Relaxed crystal structures

CaAu6Bi2 (P3m1), relaxed in r2SCAN:
{"group": "P3m1", "cell": {"a": 5.653, "c": 13.922}, "sites": [["Ca", "1a", 0, 0, 0], ["Ca", "1b", "1/3", "2/3", 0.3296], ["Au", "1a", 0, 0, 0.3724], ["Au", "1b", "1/3", "2/3", 0.7087], ["Au", "1c", "2/3", "1/3", 0.0416], ["Au", "3d", 0.1678, 0.8322, 0.5381], ["Au", "3d", 0.5, 0.5, 0.8766], ["Au", "3d", 0.8333, 0.1667, 0.2088], ["Bi", "1a", 0, 0, 0.7428], ["Bi", "1b", "1/3", "2/3", 0.0831], ["Bi", "1c", "2/3", "1/3", 0.4266], ["Bi", "1c", "2/3", "1/3", 0.6692]]}

CaRhBi2 (P4/nmm), relaxed in r2SCAN:
{"group": "P4/nmm", "origin": 2, "cell": {"a": 4.557, "c": 9.964}, "sites": [["Ca", "2c", 0.25, 0.25, 0.2379], ["Rh", "2a", 0.75, 0.25, 0], ["Bi", "2b", 0.75, 0.25, 0.5], ["Bi", "2c", 0.25, 0.25, 0.851]]}

CaRhBi2 (Cmcm), relaxed in r2SCAN:
{"group": "Cmcm", "cell": {"a": 4.521, "b": 18.875, "c": 5.124}, "sites": [["Ca", "4c", 0, 0.1077, 0.25], ["Rh", "4c", 0, 0.3176, 0.25], ["Bi", "4c", 0, 0.4559, 0.25], ["Bi", "4c", 0, 0.7388, 0.25]]}

CaRhBi2 (P4/nmm), relaxed in PBEsol:
{"group": "P4/nmm", "origin": 2, "cell": {"a": 4.523, "c": 9.632}, "sites": [["Ca", "2c", 0.25, 0.25, 0.2343], ["Rh", "2a", 0.75, 0.25, 0], ["Bi", "2b", 0.75, 0.25, 0.5], ["Bi", "2c", 0.25, 0.25, 0.8413]]}

CaHg2Bi (I4/mmm), relaxed in r2SCAN:
{"group": "I4/mmm", "cell": {"a": 4.699, "c": 9.726}, "sites": [["Ca", "2a", 0, 0, 0], ["Hg", "4d", 0, 0.5, 0.25], ["Bi", "2b", 0, 0, 0.5]]}

CaLa2Bi2 (I4/mmm), relaxed in r2SCAN:
{"group": "I4/mmm", "cell": {"a": 4.757, "c": 31.116}, "sites": [["Ca", "4c", 0, 0.5, 0], ["Bi", "4e", 0, 0, 0.0774], ["La", "4e", 0, 0, 0.1952], ["Bi", "4e", 0, 0, 0.2996], ["La", "4e", 0, 0, 0.4007]]}
